Relaxed structures from a DFT study of interstitial Ni at the Si core of the basal 90° Shockley partial in SiC (P63mc)

They can include metastable forms and reference structures, such as a clean host or a free molecule. Learned potentials proposed many of the starting structures, and made any amorphous part.

The defect in the dipole's cell (C448NiSi448), relaxed in r2SCAN:
897
Lattice="19.5527 -20.1928 -1.5565 17.7566 20.1928 1.5522 0 0 12.3107" pbc="T T T"
Si 8.976 -2.386 -0.185
C 8.891 -5.505 -0.063
C 17.589 -17.964 -0.017
Si 19.378 -17.341 -0.011
C 19.459 -15.448 -0.012
Si 15.94 -14.795 -0.013
Si 21.246 -14.822 -0.012
C 15.97 -12.905 -0.012
C 21.284 -12.92 -0.014
Si 14.205 -12.276 -0.013
Si 19.513 -12.287 -0.013
Si 24.854 -12.308 -0.02
C 14.203 -10.403 -0.014
C 19.519 -10.395 -0.012
C 24.865 -10.396 -0.014
Si 12.428 -9.791 -0.015
Si 17.741 -9.766 -0.012
Si 23.083 -9.754 -0.012
Si 28.434 -9.758 -0.015
C 12.41 -7.918 -0.02
C 17.717 -7.873 -0.011
C 23.074 -7.843 -0.009
C 28.444 -7.829 -0.008
Si 8.883 -7.354 -0.036
Si 14.168 -7.284 -0.013
Si 19.486 -7.241 -0.01
Si 24.857 -7.197 -0.008
Si 30.238 -7.204 -0.014
C 14.127 -5.407 -0.009
C 19.43 -5.351 -0.008
C 24.826 -5.284 -0.002
C 30.265 -5.286 -0.016
Si 10.644 -4.887 -0.02
Si 5.413 -4.812 -0.021
Si 15.87 -4.749 -0.007
Si 21.193 -4.706 -0.009
Si 32.09 -4.69 -0.009
Si 26.619 -4.617 0.03
C 10.653 -3.056 -0.009
C 5.498 -2.926 -0.019
C 15.768 -2.858 0.001
C 21.071 -2.811 -0.014
C 32.177 -2.783 -0.014
Si 13.984 -2.254 0.003
Si 3.799 -2.237 0.01
Si 19.254 -2.198 -0.007
Si 24.635 -2.114 0.011
Si 30.385 -2.108 -0.023
C 13.78 -0.366 0.027
C 19.045 -0.312 -0.003
C 36.03 -0.304 -0.011
C 26.564 -2.685 0.09
C 4.062 -0.344 0.07
Si 5.937 0.245 0.122
Si 11.988 0.23 0.071
Si 27.16 0.538 0.362
Si 9.406 0.205 1.201
C 8.075 -3.028 1.363
Si 25.069 0.538 1.408
C 8.967 2.097 1.413
C 20.238 -17.979 1.532
C 22.123 -15.464 1.528
C 16.81 -15.43 1.525
Si 18.588 -14.807 1.525
Si 23.922 -14.849 1.521
C 13.325 -12.883 1.526
C 18.624 -12.911 1.526
C 23.954 -12.937 1.521
Si 16.857 -12.281 1.525
Si 22.179 -12.294 1.525
C 11.548 -10.412 1.525
C 16.859 -10.398 1.526
C 22.19 -10.394 1.526
C 27.54 -10.405 1.524
Si 9.772 -9.808 1.523
Si 15.083 -9.777 1.526
Si 20.407 -9.762 1.527
Si 25.76 -9.752 1.525
C 9.764 -7.944 1.511
C 15.06 -7.894 1.525
C 20.387 -7.862 1.529
C 25.761 -7.829 1.53
Si 11.528 -7.326 1.525
Si 16.821 -7.257 1.528
Si 22.163 -7.226 1.53
Si 27.551 -7.186 1.536
C 6.26 -5.456 1.516
C 11.508 -5.465 1.528
C 16.767 -5.372 1.531
C 22.11 -5.331 1.531
C 27.558 -5.264 1.548
Si 8.032 -4.877 1.457
Si 13.239 -4.787 1.529
Si 18.52 -4.726 1.531
Si 23.882 -4.677 1.532
Si 29.393 -4.653 1.542
C 2.9 -2.871 1.541
C 13.165 -2.897 1.541
C 18.404 -2.833 1.534
C 23.746 -2.781 1.523
C 29.468 -2.756 1.548
Si 6.377 -2.358 1.526
Si 11.395 -2.311 1.526
Si 16.603 -2.216 1.541
Si 21.917 -2.174 1.527
Si 33.154 -2.175 1.519
C 1.355 -0.316 1.549
C 21.677 -0.291 1.529
C 33.392 -0.281 1.488
Si 19.881 0.33 1.539
Si 35.183 0.337 1.517
Si 29.937 0.394 1.514
C 3.358 2.196 1.55
C 14.378 2.179 1.55
C 19.716 2.222 1.541
Si 5.186 2.799 1.543
Si 10.751 2.759 1.515
Si 16.149 2.823 1.546
Si 21.459 2.868 1.538
Si 31.861 2.894 1.54
C 5.251 4.699 1.535
C 10.687 4.661 1.531
C 16.065 4.713 1.543
C 21.391 4.752 1.544
C 31.921 4.78 1.541
Si 7.058 5.31 1.508
Si 12.468 5.317 1.54
Si 17.835 5.356 1.542
Si 23.141 5.408 1.548
Si 28.423 5.459 1.545
C 7.078 7.233 1.527
C 12.443 7.227 1.541
C 17.797 7.251 1.543
C 23.116 7.286 1.545
C 28.424 7.323 1.54
Si 10.655 7.856 1.538
Si 16.012 7.87 1.543
Si 21.34 7.889 1.544
Si 26.649 7.916 1.546
C 10.658 9.774 1.543
C 16.008 9.764 1.544
C 21.329 9.766 1.542
C 26.643 9.776 1.537
Si 14.231 10.402 1.545
Si 19.559 10.396 1.544
Si 24.867 10.383 1.539
C 14.257 12.307 1.548
C 19.575 12.287 1.545
C 24.867 12.25 1.535
Si 16.046 12.928 1.547
Si 21.35 12.899 1.542
C 16.106 14.822 1.549
C 21.395 14.78 1.543
Si 17.902 15.449 1.549
Si 16.277 17.994 1.549
Si 27.669 -2.093 1.604
C 11.154 -0.421 1.592
C 16.385 -0.331 1.558
Si 3.16 0.304 1.567
Si 14.565 0.285 1.583
C 30.083 2.289 1.554
C 24.902 2.39 1.552
Si 26.655 2.993 1.599
C 26.661 4.848 1.571
C 18.022 17.345 1.553
C 28.161 -0.244 1.704
C 6.749 -0.522 1.758
C 8.28 -0.526 2.471
Si 8.81 -2.357 2.906
Si 8.883 -7.341 3.045
C 8.879 -5.48 3.02
Si 10.618 -4.832 3.049
C 26.502 -2.705 3.031
Si 24.625 -2.114 3.027
C 24.383 -0.228 3.005
C 30.868 -0.243 2.979
Si 22.532 0.365 3.048
Si 32.601 0.363 3.034
Si 7.943 2.721 2.971
C 7.955 4.644 3.026
C 17.582 -17.964 3.064
Si 19.373 -17.34 3.068
C 19.455 -15.447 3.066
Si 15.953 -14.78 3.065
Si 21.244 -14.822 3.065
C 15.977 -12.896 3.066
C 21.283 -12.92 3.064
Si 14.208 -12.278 3.066
Si 19.511 -12.288 3.065
Si 24.855 -12.309 3.058
C 14.205 -10.405 3.065
C 19.518 -10.396 3.066
C 24.866 -10.397 3.064
Si 12.431 -9.796 3.063
Si 17.74 -9.767 3.066
Si 23.083 -9.757 3.066
Si 28.434 -9.756 3.066
C 12.416 -7.928 3.059
C 17.716 -7.875 3.067
C 23.072 -7.846 3.068
C 28.445 -7.825 3.076
Si 14.171 -7.285 3.062
Si 19.484 -7.243 3.068
Si 24.854 -7.202 3.069
Si 30.241 -7.202 3.078
C 14.13 -5.407 3.064
C 19.427 -5.353 3.07
C 24.82 -5.293 3.07
C 30.275 -5.29 3.088
Si 5.413 -4.818 3.065
Si 15.87 -4.747 3.07
Si 21.19 -4.708 3.07
Si 32.105 -4.696 3.073
Si 26.61 -4.634 3.072
C 5.502 -2.94 3.072
C 10.576 -2.937 3.056
C 15.765 -2.853 3.078
C 21.066 -2.815 3.069
C 32.244 -2.804 3.061
Si 3.793 -2.247 3.08
Si 13.976 -2.247 3.085
Si 19.251 -2.198 3.074
Si 30.483 -2.121 3.072
C 13.695 -0.365 3.14
C 3.979 -0.349 3.109
C 19.036 -0.314 3.073
C 36.015 -0.301 3.073
Si 5.771 0.242 3.146
Si 0.515 0.322 3.092
Si 17.238 0.312 3.086
C 6.071 2.133 3.067
C 11.66 2.121 3.086
C 17.064 2.205 3.082
C 22.341 2.251 3.08
C 32.721 2.259 3.071
C 27.52 2.374 3.145
Si 2.493 2.832 3.092
Si 13.45 2.784 3.09
Si 18.818 2.845 3.079
Si 24.055 2.942 3.096
Si 34.495 2.873 3.073
Si 29.269 3 3.084
C 13.375 4.682 3.081
C 18.737 4.732 3.081
C 24.023 4.809 3.097
C 29.297 4.852 3.078
Si 9.759 5.281 3.065
Si 15.155 5.336 3.082
Si 20.496 5.376 3.082
Si 25.779 5.446 3.105
Si 31.069 5.436 3.078
C 9.758 7.21 3.076
C 15.121 7.239 3.082
C 20.461 7.264 3.082
C 25.768 7.311 3.089
Si 7.979 7.866 3.07
Si 13.333 7.861 3.082
Si 18.682 7.879 3.082
Si 23.992 7.905 3.085
Si 29.309 7.918 3.08
C 13.333 9.767 3.084
C 18.673 9.765 3.082
C 23.983 9.77 3.079
Si 11.555 10.421 3.083
Si 16.9 10.399 3.083
Si 22.211 10.391 3.081
C 11.573 12.344 3.087
C 16.923 12.297 3.085
C 22.219 12.271 3.08
Si 18.704 12.918 3.084
Si 23.992 12.868 3.073
Si 13.372 12.95 3.085
C 13.424 14.849 3.084
C 18.761 14.807 3.087
Si 20.546 15.428 3.084
Si 15.235 15.466 3.086
C 15.358 17.363 3.081
Si 18.924 17.979 3.093
Si 11.818 0.22 3.187
Si 27.86 0.548 3.39
Si 8.342 0.215 4.293
Si 30.05 0.589 4.408
C 8.061 -3.007 4.496
C 8.797 2.083 4.502
C 20.236 -17.977 4.606
C 22.121 -15.463 4.603
C 16.806 -15.435 4.604
Si 18.586 -14.809 4.606
Si 23.921 -14.847 4.596
C 13.321 -12.891 4.605
C 18.623 -12.913 4.605
C 23.954 -12.936 4.597
Si 16.857 -12.281 4.606
Si 22.178 -12.295 4.602
C 11.549 -10.412 4.602
C 16.858 -10.398 4.606
C 22.189 -10.395 4.604
C 27.539 -10.407 4.6
Si 9.772 -9.809 4.598
Si 15.083 -9.776 4.604
Si 20.407 -9.762 4.605
Si 25.761 -9.751 4.603
C 9.765 -7.946 4.583
C 15.059 -7.892 4.603
C 20.388 -7.861 4.607
C 25.761 -7.826 4.608
Si 11.527 -7.324 4.589
Si 16.82 -7.257 4.606
Si 22.164 -7.225 4.607
Si 27.547 -7.169 4.615
C 6.26 -5.463 4.597
C 11.507 -5.459 4.582
C 16.767 -5.372 4.609
C 22.114 -5.327 4.609
C 27.536 -5.225 4.628
Si 8.023 -4.868 4.556
Si 13.246 -4.799 4.603
Si 18.519 -4.727 4.61
Si 23.89 -4.673 4.607
Si 29.366 -4.586 4.619
C 2.901 -2.865 4.621
C 13.18 -2.918 4.613
C 18.403 -2.834 4.613
C 23.783 -2.766 4.599
C 29.568 -2.686 4.614
Si 11.414 -2.364 4.626
Si 6.381 -2.298 4.608
Si 16.604 -2.217 4.617
Si 21.927 -2.171 4.603
Si 33.162 -2.18 4.608
C 1.369 -0.316 4.641
C 16.398 -0.331 4.624
C 21.678 -0.29 4.582
C 33.377 -0.283 4.602
Si 14.59 0.288 4.64
Si 19.879 0.33 4.603
Si 35.174 0.337 4.616
Si 25.064 0.43 4.607
C 3.372 2.19 4.634
C 14.394 2.181 4.623
C 19.711 2.222 4.617
C 24.932 2.309 4.631
C 30.146 2.412 4.614
Si 10.682 2.686 4.599
Si 5.205 2.784 4.627
Si 16.156 2.826 4.621
Si 21.452 2.869 4.618
Si 31.904 2.945 4.613
C 10.654 4.621 4.61
C 5.258 4.689 4.615
C 16.069 4.715 4.62
C 21.388 4.754 4.621
C 26.658 4.83 4.646
C 31.944 4.813 4.616
Si 7.065 5.297 4.588
Si 12.451 5.297 4.616
Si 17.837 5.358 4.62
Si 23.135 5.42 4.627
Si 28.423 5.445 4.628
C 7.081 7.225 4.604
C 12.435 7.217 4.618
C 17.798 7.252 4.621
C 23.112 7.293 4.624
C 28.424 7.314 4.622
Si 10.653 7.857 4.615
Si 16.013 7.871 4.62
Si 21.337 7.892 4.622
Si 26.65 7.914 4.625
C 10.658 9.775 4.62
C 16.008 9.765 4.622
C 21.327 9.768 4.62
C 26.643 9.774 4.615
Si 14.232 10.404 4.622
Si 19.558 10.397 4.621
Si 24.868 10.384 4.617
C 14.256 12.31 4.624
C 19.574 12.287 4.623
C 24.868 12.254 4.612
Si 16.045 12.93 4.624
Si 21.349 12.898 4.62
C 16.105 14.824 4.625
C 21.393 14.779 4.622
Si 17.901 15.451 4.626
C 18.02 17.349 4.631
Si 16.273 17.994 4.627
Si 27.049 -2.064 4.658
C 6.597 -0.402 4.687
Si 3.187 0.299 4.666
Si 26.658 2.968 4.673
C 11.024 -0.534 4.836
C 26.801 -0.191 4.772
Ni 28.702 -0.908 5.14
C 9.483 -0.554 5.513
Si 8.976 -2.386 5.97
C 17.584 -17.964 6.14
Si 19.375 -17.341 6.145
C 19.457 -15.448 6.144
Si 15.94 -14.796 6.142
Si 21.245 -14.823 6.143
C 15.97 -12.906 6.143
C 21.284 -12.921 6.142
Si 14.205 -12.276 6.142
Si 19.512 -12.288 6.143
Si 24.853 -12.308 6.135
C 14.203 -10.403 6.142
C 19.519 -10.396 6.144
C 24.865 -10.396 6.141
Si 12.428 -9.792 6.14
Si 17.74 -9.766 6.144
Si 23.081 -9.757 6.143
Si 28.434 -9.757 6.14
C 12.41 -7.918 6.136
C 17.717 -7.874 6.145
C 23.069 -7.848 6.146
C 28.444 -7.828 6.147
Si 8.883 -7.354 6.12
Si 14.169 -7.284 6.143
Si 19.485 -7.242 6.146
Si 24.85 -7.203 6.147
Si 30.242 -7.207 6.143
C 8.891 -5.505 6.092
C 14.127 -5.407 6.146
C 19.429 -5.352 6.148
C 30.274 -5.299 6.144
Si 10.644 -4.887 6.136
Si 5.413 -4.812 6.134
Si 15.87 -4.749 6.149
Si 21.192 -4.707 6.148
C 10.653 -3.056 6.146
C 5.497 -2.926 6.136
C 21.071 -2.811 6.147
C 24.212 -0.254 6.112
C 36.023 -0.303 6.15
C 30.664 -0.234 6.093
Si 22.469 0.356 6.136
Si 32.512 0.368 6.12
C 11.687 2.122 6.142
Si 7.954 2.725 6.09
C 7.959 4.647 6.125
Si 9.759 5.285 6.144
Si 7.978 7.866 6.147
C 24.812 -5.296 6.153
Si 32.104 -4.701 6.151
Si 26.597 -4.63 6.19
C 15.769 -2.857 6.156
C 32.244 -2.802 6.164
Si 13.985 -2.254 6.158
Si 3.798 -2.238 6.166
Si 19.253 -2.197 6.151
Si 30.474 -2.162 6.162
Si 24.578 -2.117 6.189
C 13.781 -0.366 6.182
C 4.062 -0.345 6.226
C 19.045 -0.312 6.154
Si 11.989 0.23 6.226
Si 0.509 0.323 6.167
Si 17.232 0.312 6.167
C 6.102 2.142 6.183
C 17.061 2.205 6.163
C 22.333 2.25 6.154
C 32.702 2.255 6.151
C 27.507 2.354 6.225
Si 2.489 2.835 6.166
Si 13.462 2.796 6.153
Si 18.818 2.842 6.16
Si 24.051 2.944 6.159
Si 29.264 2.943 6.176
Si 34.487 2.867 6.156
C 13.38 4.689 6.156
C 18.737 4.73 6.16
C 24.021 4.809 6.161
C 29.292 4.817 6.166
Si 15.158 5.339 6.157
Si 20.496 5.375 6.161
Si 25.779 5.442 6.179
Si 31.063 5.424 6.158
C 9.759 7.213 6.152
C 15.123 7.241 6.158
C 20.461 7.263 6.161
C 25.768 7.309 6.166
Si 13.334 7.86 6.156
Si 18.682 7.879 6.16
Si 23.992 7.904 6.163
Si 29.309 7.918 6.158
C 13.335 9.765 6.159
C 18.673 9.765 6.16
C 23.983 9.77 6.157
Si 11.557 10.416 6.16
Si 16.899 10.399 6.161
Si 22.211 10.39 6.158
C 11.579 12.331 6.165
C 16.922 12.297 6.163
C 22.219 12.27 6.158
Si 13.375 12.946 6.165
Si 18.703 12.919 6.162
Si 23.992 12.865 6.152
C 13.431 14.844 6.168
C 18.76 14.809 6.164
Si 20.546 15.43 6.163
Si 15.238 15.465 6.167
C 15.363 17.362 6.169
Si 18.925 17.98 6.175
C 26.46 -2.709 6.279
Si 5.937 0.245 6.277
Si 27.175 0.539 6.541
Si 9.406 0.205 7.356
C 8.075 -3.028 7.518
Si 8.032 -4.877 7.612
Si 25.071 0.532 7.566
C 8.968 2.097 7.568
C 20.237 -17.979 7.687
C 22.122 -15.465 7.684
C 16.808 -15.433 7.681
Si 18.586 -14.808 7.681
Si 23.922 -14.849 7.677
C 13.325 -12.884 7.682
C 18.623 -12.912 7.681
C 23.954 -12.937 7.676
Si 16.856 -12.282 7.681
Si 22.179 -12.295 7.681
C 11.548 -10.412 7.68
C 16.858 -10.399 7.681
C 22.189 -10.394 7.683
C 27.54 -10.406 7.678
Si 9.772 -9.808 7.678
Si 15.083 -9.777 7.681
Si 20.406 -9.763 7.683
Si 25.76 -9.753 7.681
C 9.764 -7.944 7.666
C 15.06 -7.894 7.68
C 20.386 -7.863 7.685
C 25.76 -7.831 7.685
Si 11.528 -7.326 7.68
Si 16.82 -7.257 7.684
Si 22.162 -7.227 7.685
Si 27.549 -7.186 7.69
C 6.26 -5.456 7.67
C 11.508 -5.465 7.684
C 16.767 -5.372 7.687
C 22.108 -5.333 7.688
C 27.554 -5.265 7.701
Si 13.24 -4.787 7.684
Si 18.52 -4.726 7.688
Si 23.879 -4.678 7.692
Si 29.392 -4.665 7.692
C 2.899 -2.871 7.697
C 13.165 -2.897 7.696
C 18.404 -2.833 7.691
C 23.738 -2.784 7.708
C 29.473 -2.775 7.695
Si 6.378 -2.358 7.681
Si 11.395 -2.31 7.681
Si 16.603 -2.216 7.697
Si 21.913 -2.175 7.697
Si 33.156 -2.179 7.696
Si 27.67 -2.091 7.746
C 11.154 -0.421 7.747
C 1.354 -0.316 7.706
C 16.384 -0.331 7.714
C 21.675 -0.292 7.69
C 33.373 -0.282 7.656
Si 3.16 0.303 7.722
Si 14.565 0.285 7.738
Si 19.88 0.33 7.698
Si 35.173 0.337 7.679
Si 29.937 0.39 7.688
C 3.358 2.195 7.705
C 14.378 2.179 7.705
C 19.716 2.222 7.698
C 30.083 2.285 7.711
C 24.905 2.387 7.705
Si 5.185 2.798 7.699
Si 10.751 2.759 7.67
Si 16.148 2.823 7.701
Si 21.459 2.868 7.697
Si 31.859 2.892 7.696
C 5.251 4.699 7.69
C 10.687 4.662 7.686
C 16.065 4.713 7.698
C 21.391 4.752 7.701
C 26.662 4.846 7.727
C 31.921 4.778 7.696
Si 7.058 5.31 7.664
Si 12.468 5.317 7.695
Si 17.835 5.356 7.698
Si 23.142 5.408 7.708
Si 28.424 5.456 7.701
C 7.078 7.232 7.682
C 12.443 7.228 7.696
C 17.797 7.251 7.699
C 23.116 7.285 7.703
C 28.425 7.321 7.696
Si 10.655 7.856 7.694
Si 16.012 7.87 7.699
Si 21.34 7.889 7.7
Si 26.649 7.915 7.702
C 10.659 9.774 7.698
C 16.008 9.764 7.7
C 21.329 9.766 7.698
C 26.643 9.775 7.693
Si 14.231 10.402 7.7
Si 19.559 10.397 7.699
Si 24.867 10.383 7.695
C 14.256 12.307 7.704
C 19.575 12.287 7.7
C 24.867 12.25 7.69
Si 16.045 12.929 7.703
Si 21.35 12.899 7.697
C 16.105 14.823 7.707
C 21.394 14.781 7.698
Si 17.901 15.45 7.706
C 18.021 17.346 7.712
Si 16.275 17.993 7.71
Si 26.657 2.991 7.757
C 6.75 -0.522 7.913
C 28.162 -0.24 7.92
C 8.28 -0.526 8.627
Si 8.811 -2.357 9.061
Si 7.943 2.721 9.127
C 17.58 -17.964 9.219
Si 19.371 -17.34 9.223
C 19.455 -15.447 9.221
Si 15.95 -14.783 9.221
Si 21.243 -14.822 9.221
C 15.976 -12.898 9.221
C 21.282 -12.92 9.22
Si 14.208 -12.278 9.222
Si 19.511 -12.288 9.221
Si 24.855 -12.31 9.213
C 14.205 -10.406 9.221
C 19.518 -10.396 9.222
C 24.866 -10.397 9.219
Si 12.431 -9.796 9.218
Si 17.74 -9.768 9.222
Si 23.083 -9.755 9.221
Si 28.433 -9.758 9.22
C 12.416 -7.928 9.214
C 17.716 -7.875 9.223
C 23.074 -7.844 9.223
C 28.443 -7.829 9.23
Si 8.883 -7.34 9.2
Si 14.171 -7.285 9.218
Si 19.484 -7.243 9.224
Si 24.857 -7.198 9.224
Si 30.239 -7.208 9.234
C 8.88 -5.48 9.175
C 14.13 -5.407 9.219
C 19.427 -5.353 9.227
C 24.828 -5.287 9.225
C 30.268 -5.294 9.246
Si 5.414 -4.818 9.22
Si 10.618 -4.832 9.204
Si 15.869 -4.747 9.226
Si 21.19 -4.709 9.227
Si 32.096 -4.7 9.233
Si 26.621 -4.618 9.231
C 5.503 -2.94 9.227
C 10.576 -2.937 9.211
C 15.764 -2.854 9.233
C 21.062 -2.817 9.232
C 32.196 -2.804 9.237
C 26.572 -2.687 9.228
Si 3.794 -2.247 9.235
Si 13.975 -2.248 9.24
Si 19.25 -2.199 9.233
Si 24.674 -2.12 9.201
Si 30.421 -2.116 9.233
C 19.035 -0.315 9.23
C 30.829 -0.251 9.178
C 36.014 -0.302 9.23
C 24.396 -0.237 9.159
Si 0.514 0.322 9.248
Si 17.238 0.312 9.242
Si 22.542 0.36 9.206
Si 32.573 0.358 9.207
C 6.072 2.133 9.222
C 11.66 2.121 9.241
C 17.064 2.205 9.238
C 22.347 2.248 9.237
C 32.713 2.254 9.229
Si 2.492 2.832 9.247
Si 13.45 2.784 9.245
Si 18.818 2.845 9.235
Si 34.489 2.87 9.23
Si 29.276 2.997 9.247
C 7.955 4.644 9.181
C 13.375 4.682 9.236
C 18.737 4.731 9.236
C 29.299 4.849 9.236
Si 9.759 5.281 9.22
Si 15.155 5.336 9.238
Si 20.496 5.375 9.238
Si 31.07 5.434 9.235
C 9.758 7.21 9.231
C 15.121 7.239 9.238
C 20.461 7.263 9.238
C 25.768 7.311 9.245
Si 7.979 7.866 9.225
Si 13.333 7.861 9.238
Si 18.682 7.879 9.237
Si 23.992 7.905 9.241
Si 29.309 7.917 9.236
C 13.334 9.766 9.24
C 18.673 9.765 9.238
C 23.983 9.771 9.235
Si 11.555 10.419 9.239
Si 16.9 10.399 9.239
Si 22.211 10.391 9.236
C 11.574 12.339 9.245
C 16.923 12.297 9.241
C 22.219 12.271 9.235
Si 13.373 12.946 9.244
Si 18.703 12.918 9.24
Si 23.992 12.868 9.228
C 13.426 14.843 9.249
C 18.761 14.807 9.243
Si 20.546 15.428 9.24
Si 15.236 15.465 9.247
C 13.694 -0.365 9.295
C 3.98 -0.349 9.264
Si 5.771 0.242 9.3
Si 11.818 0.22 9.342
C 27.525 2.376 9.304
Si 24.065 2.93 9.256
C 24.026 4.802 9.255
Si 25.779 5.445 9.261
C 15.36 17.363 9.254
Si 18.924 17.979 9.251
Si 27.875 0.565 9.616
Si 8.342 0.215 10.448
Si 29.977 0.538 10.632
C 9.765 -7.946 10.739
Si 11.527 -7.324 10.744
C 11.506 -5.459 10.737
Si 8.023 -4.868 10.711
C 8.061 -3.007 10.651
C 21.683 -0.292 10.737
C 8.797 2.083 10.658
Si 7.065 5.297 10.743
C 20.238 -17.977 10.76
C 22.122 -15.463 10.758
C 16.806 -15.434 10.76
Si 18.586 -14.809 10.761
Si 23.921 -14.847 10.751
C 13.321 -12.89 10.76
C 18.623 -12.913 10.76
C 23.954 -12.936 10.752
Si 16.856 -12.282 10.761
Si 22.179 -12.294 10.757
C 11.549 -10.411 10.757
C 16.858 -10.398 10.761
C 22.19 -10.393 10.76
C 27.539 -10.407 10.756
Si 9.772 -9.809 10.753
Si 15.082 -9.776 10.759
Si 20.408 -9.761 10.76
Si 25.76 -9.751 10.759
C 15.059 -7.892 10.759
C 20.39 -7.86 10.762
C 25.76 -7.827 10.764
Si 16.82 -7.257 10.761
Si 22.167 -7.222 10.763
Si 27.545 -7.176 10.769
C 6.26 -5.462 10.752
C 16.766 -5.372 10.764
C 22.12 -5.324 10.764
C 27.535 -5.242 10.781
Si 13.246 -4.798 10.758
Si 18.519 -4.727 10.766
Si 23.899 -4.668 10.763
Si 29.343 -4.605 10.769
C 2.904 -2.866 10.776
C 13.18 -2.918 10.768
C 18.399 -2.834 10.769
C 23.802 -2.765 10.755
C 29.342 -2.63 10.767
Si 11.414 -2.364 10.781
Si 6.381 -2.298 10.764
Si 16.602 -2.217 10.773
Si 21.939 -2.172 10.759
Si 33.14 -2.176 10.766
Si 27.378 -2.064 10.825
C 6.598 -0.402 10.842
C 1.372 -0.316 10.794
C 16.397 -0.331 10.779
C 33.375 -0.283 10.759
Si 3.188 0.299 10.821
Si 14.589 0.287 10.796
Si 19.882 0.329 10.758
Si 35.171 0.337 10.77
Si 25.109 0.388 10.755
C 3.373 2.19 10.789
C 14.393 2.181 10.778
C 19.713 2.221 10.772
C 24.952 2.286 10.787
C 30.142 2.39 10.775
Si 10.682 2.686 10.754
Si 5.206 2.784 10.782
Si 16.156 2.826 10.776
Si 21.456 2.866 10.773
Si 31.894 2.935 10.771
Si 26.664 2.975 10.829
C 10.654 4.621 10.766
C 5.258 4.689 10.77
C 16.069 4.715 10.775
C 21.389 4.752 10.776
C 26.659 4.835 10.802
C 31.941 4.808 10.772
Si 12.451 5.297 10.772
Si 17.837 5.358 10.775
Si 23.136 5.418 10.781
Si 28.424 5.447 10.784
C 7.081 7.225 10.76
C 12.435 7.216 10.774
C 17.798 7.252 10.776
C 23.113 7.291 10.779
C 28.424 7.315 10.777
Si 10.652 7.856 10.771
Si 16.013 7.871 10.776
Si 21.338 7.891 10.777
Si 26.65 7.914 10.78
C 10.658 9.774 10.776
C 16.009 9.765 10.777
C 21.328 9.768 10.775
C 26.643 9.774 10.77
Si 14.232 10.403 10.778
Si 19.558 10.397 10.777
Si 24.868 10.385 10.772
C 14.257 12.308 10.782
C 19.574 12.286 10.778
C 24.868 12.255 10.767
Si 16.046 12.929 10.781
Si 21.349 12.898 10.775
C 16.106 14.822 10.784
C 21.394 14.779 10.777
Si 17.902 15.45 10.784
C 18.021 17.349 10.791
Si 16.274 17.994 10.79
C 11.024 -0.534 10.991
C 26.881 -0.233 10.954
C 9.483 -0.554 11.668
C 30.658 -0.217 12.231
Si 7.954 2.725 12.245
C 24.225 -0.259 12.262
Si 0.512 0.323 12.32
Si 17.233 0.312 12.321
Si 22.48 0.352 12.285
Si 32.511 0.37 12.276
C 6.102 2.142 12.338
C 11.687 2.122 12.297
C 17.062 2.204 12.318
C 22.339 2.247 12.307
C 32.703 2.256 12.308
Si 2.49 2.835 12.321
Si 13.462 2.796 12.308
Si 18.818 2.842 12.314
Si 24.059 2.936 12.309
Si 29.266 2.947 12.327
Si 34.486 2.868 12.311
C 7.959 4.647 12.281
C 13.38 4.689 12.311
C 18.737 4.73 12.315
C 24.023 4.804 12.313
C 29.291 4.82 12.321
Si 9.759 5.285 12.3
Si 15.158 5.339 12.312
Si 20.496 5.374 12.315
Si 25.779 5.444 12.334
Si 31.062 5.424 12.313
C 9.759 7.212 12.308
C 15.123 7.24 12.314
C 20.461 7.263 12.315
C 25.767 7.31 12.321
Si 7.978 7.866 12.302
Si 13.334 7.86 12.312
Si 18.682 7.879 12.315
Si 23.992 7.904 12.317
Si 29.309 7.919 12.313
C 13.335 9.764 12.315
C 18.673 9.765 12.316
C 23.983 9.771 12.312
Si 11.557 10.415 12.316
Si 16.9 10.398 12.316
Si 22.211 10.391 12.314
C 11.578 12.331 12.322
C 16.923 12.296 12.319
C 22.219 12.27 12.313
Si 13.374 12.947 12.322
Si 18.704 12.918 12.317
Si 23.993 12.866 12.308
C 13.426 14.846 12.326
C 18.762 14.808 12.32
Si 20.547 15.43 12.319
Si 15.234 15.465 12.323
C 15.349 17.363 12.326
Si 18.929 17.98 12.33
C 27.509 2.355 12.38
